Relaxed surfaces of Zr2N (P42/mnm)

Miller indices refer to the conventional cell with roughly a = 5.4 Å, c = 3.3 Å. A slab's termination, or an adsorbate's site, needn't be the most stable one. Unless it was free, the lattice is the bulk crystal's, which may come from another functional.

A (111) slab (12 N and 24 Zr atoms), relaxed in RPBE:
36
Lattice="6.3861 0 0 2.9278 12.295 0 0 0 22.5518" pbc="T T F"
N 6.373 0.014 7.94
N 1.449 3.661 8.612
N 6.174 9.816 8.628
Zr 6.387 1.934 8.732
Zr 3.174 2.282 8.681
Zr 7.869 8.374 8.671
Zr 4.712 8.11 8.825
Zr 2.82 5.424 8.945
Zr 7.557 11.61 8.871
Zr 6.124 5.136 9.045
Zr 4.395 11.256 8.975
N 4.659 1.273 9.992
N 2.935 7.425 9.999
Zr 6.174 9.721 11.001
Zr 1.509 3.6 11.072
Zr 4.699 3.262 11.215
Zr 2.98 9.422 11.201
N 6.121 5.039 11.276
Zr 7.543 6.815 11.337
N 4.392 11.186 11.276
Zr 2.876 0.656 11.351
Zr 4.347 6.477 11.48
Zr 6.068 0.356 11.55
N 2.921 2.652 12.553
N 7.583 8.804 12.56
Zr 6.118 4.941 13.507
Zr 3.036 4.653 13.607
Zr 4.388 11.116 13.577
Zr 1.143 1.967 13.726
Zr 7.612 10.762 13.681
Zr 5.855 8.143 13.82
N 6.068 0.261 13.924
Zr 4.372 1.704 13.881
N 4.406 6.416 13.94
Zr 2.681 7.795 13.87
N 5.869 10.064 14.611

A (111) slab with CO added as an adsorbate (1 C, 12 N, 1 O and 24 Zr atoms), relaxed in RPBE with the first 23 atoms held:
38
Lattice="6.3861 0 0 2.9278 12.295 0 0 0 22.5518" pbc="T T F"
N 6.373 0.014 6.69
Zr 3.174 2.282 7.431
N 1.449 3.661 7.362
Zr 7.869 8.374 7.421
N 6.174 9.816 7.378
Zr 6.387 1.934 7.482
Zr 4.712 8.11 7.575
Zr 7.557 11.61 7.621
Zr 2.82 5.424 7.695
Zr 4.395 11.256 7.725
Zr 6.124 5.136 7.795
N 4.659 1.273 8.742
N 2.935 7.425 8.749
Zr 1.509 3.6 9.822
Zr 6.174 9.721 9.751
Zr 4.699 3.262 9.965
N 6.121 5.039 10.026
Zr 2.98 9.422 9.951
N 4.392 11.186 10.026
Zr 2.876 0.656 10.101
Zr 7.543 6.815 10.087
Zr 4.347 6.477 10.23
Zr 6.068 0.356 10.3
N 2.93 2.67 11.327
N 7.624 8.837 11.324
Zr 6.072 4.879 12.263
Zr 4.388 11.095 12.322
Zr 2.941 4.764 12.367
Zr 7.611 10.801 12.41
Zr 1.158 1.96 12.461
Zr 4.385 1.737 12.639
N 4.464 6.454 12.606
N 6.079 0.276 12.672
Zr 2.81 7.853 12.685
Zr 6.036 8.047 12.686
C 7.65 6.251 13.015
N 5.89 10.08 13.323
O 7.588 7.352 14

A (111) slab with CO added as an adsorbate (1 C, 12 N, 1 O and 24 Zr atoms), relaxed in RPBE with the first 23 atoms held:
38
Lattice="6.3861 0 0 2.9278 12.295 0 0 0 22.5518" pbc="T T F"
N 6.373 0.014 6.69
Zr 3.174 2.282 7.431
N 1.449 3.661 7.362
Zr 7.869 8.374 7.421
N 6.174 9.816 7.378
Zr 6.387 1.934 7.482
Zr 4.712 8.11 7.575
Zr 7.557 11.61 7.621
Zr 2.82 5.424 7.695
Zr 4.395 11.256 7.725
Zr 6.124 5.136 7.795
N 4.659 1.273 8.742
N 2.935 7.425 8.749
Zr 1.509 3.6 9.822
Zr 6.174 9.721 9.751
Zr 4.699 3.262 9.965
N 6.121 5.039 10.026
Zr 2.98 9.422 9.951
N 4.392 11.186 10.026
Zr 2.876 0.656 10.101
Zr 7.543 6.815 10.087
Zr 4.347 6.477 10.23
Zr 6.068 0.356 10.3
N 2.919 2.685 11.33
N 7.622 8.81 11.319
Zr 6.078 4.932 12.317
Zr 4.393 11.096 12.327
Zr 2.921 4.764 12.436
Zr 7.631 10.778 12.446
Zr 1.165 1.925 12.464
Zr 4.395 1.753 12.624
N 4.448 6.411 12.597
Zr 2.807 7.894 12.637
Zr 6.006 8.055 12.63
N 6.071 0.265 12.679
C 7.639 6.42 13.115
N 5.881 10.041 13.33
O 1.268 5.171 13.817
